Relaxed structures from a DFT study of Hf on In's site in In2O3 (Ia-3)

They can include metastable forms and reference structures, such as a clean host or a free molecule. Learned potentials proposed many of the starting structures, and made any amorphous part.

A periodic cell (HfIn63O96, charge +1), relaxed in HSE06:
160
Lattice="-10.1395 0 10.1395 -10.1395 0 -10.1395 0 -10.1395 -10.1395" pbc="T T T"
O -8.984 -9.073 -16.83
O -11.676 -8.976 -16.344
In -10.138 -7.581 -15.541
In -7.592 -9.801 -15.201
O -13.643 -8.936 -14.098
O -9.018 -8.578 -14.046
O -11.26 -6.634 -14.015
O -6.262 -9.022 -13.642
In -14.868 -10.136 -12.671
In -12.679 -7.6 -12.668
In -7.603 -7.602 -12.676
In -10.483 -5.07 -12.674
O -11.333 -9.028 -11.716
O -8.945 -6.186 -11.708
O -8.572 -8.944 -11.266
O -14.093 -8.576 -11.334
O -3.958 -8.575 -11.333
O -6.185 -6.633 -11.336
O -11.704 -6.264 -11.255
O -11.26 -3.505 -11.334
In -10.138 -7.606 -10.485
In -2.555 -9.804 -10.158
In -12.672 -9.798 -10.14
In -7.605 -5.411 -10.14
In -12.683 -4.732 -10.146
In -15.208 -7.604 -9.798
In -5.072 -7.6 -9.799
In -10.138 -2.559 -9.808
O -16.781 -8.946 -9.021
O -6.624 -8.943 -9.026
O -13.644 -6.263 -9.022
O -3.496 -6.27 -9.024
O -8.576 -3.857 -9.02
O -11.676 -1.163 -9.005
O -11.254 -8.574 -8.949
O -1.047 -8.645 -8.879
O -9.022 -6.627 -8.947
O -14.095 -3.503 -8.948
O -14.019 -9.024 -8.574
O -3.846 -9.027 -8.573
O -16.406 -6.184 -8.577
O -6.262 -6.181 -8.575
O -11.336 -3.938 -8.57
O -8.984 -1.067 -8.519
In -17.737 -7.598 -7.611
In -12.674 -7.607 -7.606
In -7.602 -7.603 -7.603
In -2.551 -7.59 -7.595
In -14.867 -5.074 -7.604
In -9.798 -5.072 -7.601
In -4.728 -5.065 -7.605
In -12.69 -2.549 -7.614
In -7.598 -2.542 -7.598
Hf -10.491 0 -7.605
O -8.94 -9.023 -6.634
O -11.336 -6.183 -6.636
O -1.196 -6.201 -6.639
O -16.401 -3.958 -6.635
O -6.267 -3.955 -6.632
O -13.986 -1.112 -6.636
O -16.348 -8.573 -6.261
O -6.178 -8.576 -6.267
O -14.098 -6.636 -6.264
O -3.956 -6.636 -6.261
O -9.033 -3.496 -6.266
O -11.186 -1.494 -6.331
O -11.703 -8.944 -6.186
O -18.716 -6.282 -6.189
O -8.574 -6.26 -6.185
O -13.635 -3.869 -6.185
O -3.504 -3.876 -6.187
O -6.641 -1.193 -6.189
In -10.139 -7.605 -5.412
In -15.212 -2.539 -5.41
In -5.068 -2.535 -5.411
In -7.604 -9.799 -5.068
In -12.674 -5.417 -5.069
In -2.543 -5.408 -5.063
In -17.744 -4.727 -5.069
In -7.606 -4.727 -5.066
In -12.695 -0.335 -5.051
In -15.209 -7.603 -4.725
In -5.078 -7.601 -4.723
In -10.131 -2.535 -4.725
O -16.778 -6.265 -3.958
O -6.639 -6.264 -3.954
O -11.701 -3.865 -3.97
O -1.565 -3.875 -3.955
O -8.575 -1.192 -3.956
O -13.641 -8.943 -3.95
O -9.029 -8.576 -3.871
O -11.255 -6.634 -3.869
O -16.324 -3.506 -3.873
O -6.187 -3.501 -3.876
O -14.098 -1.564 -3.876
O -3.954 -1.564 -3.875
O -6.265 -9.025 -3.504
O -14.014 -6.183 -3.503
O -3.878 -6.184 -3.502
O -19.085 -3.953 -3.501
O -8.944 -3.954 -3.504
O -11.336 -1.116 -3.54
In -12.676 -7.6 -2.532
In -7.605 -7.604 -2.537
In -15.553 -5.07 -2.535
In -10.481 -5.069 -2.535
In -5.417 -5.07 -2.535
In -17.743 -2.537 -2.533
In -12.676 -2.539 -2.538
In -7.605 -2.535 -2.533
In -2.539 -2.539 -2.541
In -9.797 0 -2.54
In -4.729 -0.003 -2.539
O -8.944 -6.185 -1.566
O -14.014 -3.956 -1.567
O -3.878 -3.955 -1.567
O -16.402 -1.117 -1.567
O -6.265 -1.115 -1.566
O -11.336 -9.023 -1.53
O -6.186 -6.638 -1.194
O -11.254 -3.505 -1.201
O -19.158 -1.561 -1.163
O -9.029 -1.563 -1.199
O -8.575 -8.947 -1.113
O -11.701 -6.273 -1.1
O -16.778 -3.874 -1.112
O -6.638 -3.875 -1.116
O -13.641 -1.196 -1.12
O -3.503 -1.203 -1.111
In -10.131 -7.603 -0.346
In -15.209 -2.536 -0.344
In -5.078 -2.539 -0.346
In -7.606 -5.412 -0.003
In -12.674 -4.723 -0.001
In -17.732 -0.339 -0.008
In -7.604 -0.341 -0.001
In -10.139 -2.534 0.342
O -8.575 -3.879 1.116
O -11.704 -1.195 1.116
O -9.033 -6.644 1.196
O -14.098 -3.503 1.195
O -16.348 -1.566 1.191
O -6.178 -1.563 1.197
O -11.336 -3.956 1.566
O -8.94 -1.116 1.565
In -9.798 -5.067 2.531
In -12.674 -2.532 2.536
In -7.602 -2.536 2.534
In -15.554 0 2.535
In -10.48 0 2.535
In -5.408 0 2.535
O -14.019 -1.115 3.505
O -9.022 -3.513 3.878
O -11.254 -1.565 3.879
O -6.623 -1.196 3.956
In -12.672 -0.341 5.07
In -10.138 -2.533 5.415
O -8.572 -1.195 6.197
O -11.333 -1.111 6.646
In -9.797 0.001 7.61

A periodic cell (HfIn63O96, charge +1), relaxed in DD-r2SCAN (23.2% exact exchange):
160
Lattice="-10.079 0 10.079 -10.079 0 -10.079 0 -10.079 -10.079" pbc="T T T"
O -8.926 -9.019 -16.725
O -11.607 -8.919 -16.243
In -10.078 -7.535 -15.446
In -7.547 -9.743 -15.109
O -13.562 -8.88 -14.017
O -8.968 -8.527 -13.958
O -11.192 -6.595 -13.928
O -6.228 -8.972 -13.56
In -14.781 -10.076 -12.595
In -12.605 -7.555 -12.592
In -7.559 -7.557 -12.6
In -10.421 -5.039 -12.598
O -11.269 -8.977 -11.645
O -8.891 -6.146 -11.638
O -14.013 -8.524 -11.268
O -3.938 -8.524 -11.267
O -6.146 -6.594 -11.27
O -11.192 -3.484 -11.269
O -8.522 -8.889 -11.195
O -11.635 -6.229 -11.184
In -10.078 -7.561 -10.421
In -12.597 -9.74 -10.079
In -2.541 -9.745 -10.097
In -7.56 -5.379 -10.079
In -12.608 -4.704 -10.085
In -10.078 -2.544 -9.751
In -15.118 -7.559 -9.74
In -5.043 -7.555 -9.741
O -16.682 -8.89 -8.968
O -6.586 -8.888 -8.974
O -13.563 -6.228 -8.971
O -3.476 -6.235 -8.973
O -8.525 -3.833 -8.969
O -11.607 -1.16 -8.953
O -11.185 -8.523 -8.893
O -8.972 -6.588 -8.891
O -14.015 -3.482 -8.892
O -1.043 -8.59 -8.827
O -13.935 -8.973 -8.522
O -3.823 -8.976 -8.52
O -16.311 -6.144 -8.525
O -6.228 -6.142 -8.523
O -11.271 -3.917 -8.519
O -8.926 -1.061 -8.471
In -17.631 -7.551 -7.564
In -12.599 -7.562 -7.56
In -7.558 -7.558 -7.558
In -2.536 -7.545 -7.551
In -14.78 -5.044 -7.558
In -9.741 -5.042 -7.555
In -4.701 -5.035 -7.56
In -12.615 -2.534 -7.567
In -7.552 -2.528 -7.554
Hf -10.427 0 -7.559
O -8.886 -8.973 -6.595
O -1.191 -6.162 -6.598
O -11.272 -6.143 -6.596
O -16.306 -3.937 -6.595
O -6.232 -3.935 -6.592
O -13.902 -1.103 -6.597
O -11.121 -1.489 -6.291
O -16.248 -8.522 -6.225
O -6.139 -8.524 -6.232
O -14.018 -6.597 -6.228
O -3.935 -6.596 -6.225
O -8.983 -3.474 -6.231
O -11.635 -8.888 -6.146
O -18.604 -6.246 -6.148
O -8.524 -6.225 -6.146
O -3.484 -3.851 -6.146
O -13.555 -3.844 -6.145
O -6.603 -1.189 -6.149
In -10.08 -7.56 -5.379
In -15.122 -2.524 -5.377
In -5.039 -2.52 -5.377
In -7.559 -9.741 -5.038
In -12.6 -5.384 -5.038
In -2.529 -5.375 -5.033
In -17.639 -4.7 -5.038
In -7.562 -4.699 -5.036
In -12.62 -0.333 -5.021
In -15.12 -7.558 -4.697
In -5.049 -7.555 -4.695
In -10.072 -2.522 -4.696
O -13.56 -8.888 -3.929
O -16.679 -6.23 -3.936
O -6.601 -6.228 -3.933
O -1.557 -3.85 -3.934
O -11.634 -3.841 -3.948
O -14.017 -1.555 -3.85
O -8.525 -1.188 -3.935
O -8.979 -8.524 -3.845
O -11.186 -6.595 -3.844
O -16.225 -3.485 -3.848
O -6.148 -3.48 -3.85
O -3.935 -1.555 -3.849
O -6.231 -8.973 -3.482
O -13.929 -6.144 -3.481
O -3.854 -6.144 -3.481
O -18.97 -3.933 -3.479
O -8.891 -3.933 -3.482
O -11.271 -1.107 -3.517
In -12.601 -7.556 -2.517
In -7.561 -7.559 -2.521
In -15.461 -5.039 -2.519
In -10.42 -5.039 -2.519
In -5.386 -5.039 -2.519
In -17.638 -2.522 -2.518
In -12.601 -2.523 -2.522
In -7.561 -2.52 -2.517
In -2.526 -2.524 -2.526
In -9.741 -0.001 -2.524
In -4.702 -0.003 -2.523
O -8.89 -6.145 -1.556
O -13.929 -3.935 -1.557
O -3.854 -3.935 -1.558
O -16.307 -1.107 -1.558
O -6.23 -1.105 -1.556
O -11.271 -8.972 -1.522
O -6.148 -6.599 -1.189
O -11.186 -3.484 -1.195
O -19.047 -1.552 -1.159
O -8.979 -1.554 -1.193
O -8.525 -8.891 -1.103
O -11.633 -6.238 -1.091
O -6.601 -3.85 -1.106
O -16.679 -3.849 -1.102
O -13.56 -1.191 -1.11
O -3.483 -1.199 -1.1
In -10.072 -7.557 -0.343
In -15.12 -2.521 -0.341
In -5.048 -2.524 -0.343
In -7.562 -5.38 -0.002
In -12.6 -4.695 0
In -17.626 -0.336 -0.008
In -7.559 -0.338 -0.001
In -10.08 -2.519 0.34
O -8.524 -3.853 1.107
O -11.635 -1.191 1.107
O -8.983 -6.605 1.193
O -14.018 -3.481 1.19
O -16.248 -1.557 1.186
O -6.14 -1.554 1.193
O -11.272 -3.936 1.558
O -8.886 -1.106 1.557
In -9.741 -5.037 2.517
In -12.599 -2.517 2.521
In -7.558 -2.521 2.52
In -15.461 0 2.52
In -10.418 0 2.52
In -5.376 0 2.52
O -13.934 -1.106 3.484
O -8.972 -3.491 3.853
O -11.185 -1.556 3.854
O -6.585 -1.19 3.936
In -12.597 -0.339 5.04
In -10.078 -2.518 5.382
O -8.522 -1.19 6.157
O -11.269 -1.102 6.607
In -9.741 0.001 7.564

A periodic cell (HfIn63O96, charge +1), relaxed in r2SCAN:
160
Lattice="-10.1569 0 10.1569 -10.1569 0 -10.1569 0 -10.1569 -10.1569" pbc="T T T"
O -9 -9.09 -16.86
O -11.696 -8.991 -16.372
In -10.157 -7.595 -15.567
In -7.606 -9.818 -15.227
O -13.666 -8.95 -14.123
O -9.036 -8.592 -14.069
O -11.28 -6.647 -14.037
O -6.275 -9.04 -13.664
In -14.895 -10.154 -12.692
In -12.702 -7.613 -12.689
In -7.617 -7.615 -12.698
In -10.502 -5.078 -12.696
O -11.355 -9.045 -11.737
O -8.961 -6.196 -11.729
O -14.12 -8.589 -11.353
O -3.966 -8.589 -11.352
O -6.195 -6.647 -11.356
O -11.28 -3.509 -11.355
O -8.586 -8.959 -11.284
O -11.726 -6.276 -11.272
In -10.156 -7.619 -10.503
In -12.695 -9.815 -10.157
In -2.56 -9.822 -10.173
In -7.619 -5.421 -10.157
In -12.706 -4.739 -10.163
In -15.235 -7.617 -9.814
In -5.081 -7.613 -9.815
In -10.157 -2.562 -9.824
O -16.813 -8.961 -9.036
O -6.638 -8.958 -9.042
O -11.273 -8.587 -8.963
O -9.04 -6.64 -8.961
O -13.667 -6.274 -9.038
O -3.501 -6.282 -9.04
O -8.591 -3.864 -9.037
O -14.122 -3.507 -8.962
O -11.696 -1.165 -9.02
O -1.046 -8.663 -8.891
O -14.044 -9.041 -8.587
O -3.854 -9.044 -8.585
O -16.436 -6.193 -8.589
O -6.274 -6.191 -8.588
O -11.357 -3.946 -8.583
O -9 -1.067 -8.531
In -17.769 -7.611 -7.622
In -12.697 -7.62 -7.618
In -7.616 -7.617 -7.616
In -2.554 -7.606 -7.608
In -14.894 -5.082 -7.617
In -9.816 -5.081 -7.614
In -4.737 -5.074 -7.618
In -12.711 -2.551 -7.626
In -7.612 -2.546 -7.612
Hf -10.506 0 -7.617
O -1.2 -6.211 -6.651
O -8.956 -9.04 -6.647
O -11.357 -6.193 -6.648
O -16.431 -3.966 -6.647
O -6.279 -3.964 -6.645
O -14.011 -1.113 -6.649
O -16.375 -8.587 -6.272
O -6.189 -8.589 -6.278
O -14.124 -6.649 -6.275
O -3.964 -6.649 -6.272
O -9.051 -3.5 -6.278
O -11.203 -1.494 -6.344
O -11.726 -8.959 -6.195
O -18.747 -6.293 -6.197
O -8.589 -6.272 -6.195
O -13.657 -3.875 -6.194
O -3.51 -3.883 -6.196
O -6.655 -1.196 -6.199
In -10.158 -7.618 -5.421
In -15.238 -2.544 -5.419
In -5.078 -2.54 -5.42
In -7.618 -9.816 -5.076
In -12.697 -5.427 -5.077
In -2.549 -5.418 -5.072
In -17.776 -4.736 -5.077
In -7.62 -4.734 -5.075
In -12.717 -0.335 -5.061
In -15.236 -7.617 -4.733
In -5.088 -7.613 -4.731
In -10.151 -2.539 -4.734
O -13.664 -8.959 -3.957
O -16.809 -6.277 -3.966
O -6.654 -6.275 -3.962
O -11.724 -3.871 -3.978
O -1.57 -3.881 -3.963
O -8.59 -1.195 -3.964
O -9.047 -8.59 -3.876
O -11.274 -6.647 -3.874
O -16.352 -3.51 -3.879
O -6.198 -3.506 -3.881
O -14.124 -1.568 -3.882
O -3.963 -1.568 -3.881
O -6.278 -9.041 -3.508
O -14.038 -6.193 -3.507
O -3.886 -6.193 -3.506
O -19.118 -3.961 -3.505
O -8.961 -3.962 -3.508
O -11.357 -1.117 -3.545
In -12.699 -7.614 -2.535
In -7.62 -7.617 -2.541
In -15.581 -5.078 -2.539
In -10.5 -5.078 -2.539
In -5.428 -5.078 -2.539
In -17.774 -2.542 -2.536
In -12.699 -2.542 -2.542
In -7.62 -2.54 -2.537
In -2.545 -2.544 -2.545
In -9.815 0 -2.545
In -4.738 -0.003 -2.542
O -8.961 -6.195 -1.569
O -14.038 -3.964 -1.571
O -3.886 -3.964 -1.571
O -16.432 -1.117 -1.57
O -6.278 -1.116 -1.57
O -11.357 -9.04 -1.533
O -6.198 -6.651 -1.197
O -11.274 -3.51 -1.203
O -19.193 -1.565 -1.165
O -9.047 -1.567 -1.201
O -8.589 -8.962 -1.113
O -11.724 -6.285 -1.1
O -16.809 -3.88 -1.112
O -6.653 -3.882 -1.116
O -13.664 -1.198 -1.12
O -3.509 -1.207 -1.111
In -10.15 -7.618 -0.344
In -15.236 -2.541 -0.345
In -5.088 -2.543 -0.347
In -7.62 -5.422 -0.002
In -12.697 -4.731 0
In -17.764 -0.34 -0.007
In -7.618 -0.342 -0.001
In -10.158 -2.538 0.343
O -8.589 -3.885 1.118
O -11.727 -1.198 1.117
O -9.051 -6.657 1.201
O -14.125 -3.507 1.198
O -16.376 -1.57 1.194
O -6.189 -1.567 1.201
O -11.358 -3.964 1.571
O -8.956 -1.116 1.57
In -9.816 -5.076 2.536
In -12.697 -2.537 2.541
In -7.616 -2.54 2.539
In -15.581 0 2.54
In -10.499 0 2.54
In -5.419 0 2.54
O -14.044 -1.116 3.51
O -9.04 -3.517 3.884
O -11.273 -1.57 3.886
O -6.638 -1.198 3.965
In -12.695 -0.342 5.079
In -10.156 -2.538 5.425
O -8.587 -1.197 6.207
O -11.355 -1.112 6.659
In -9.815 0.001 7.624
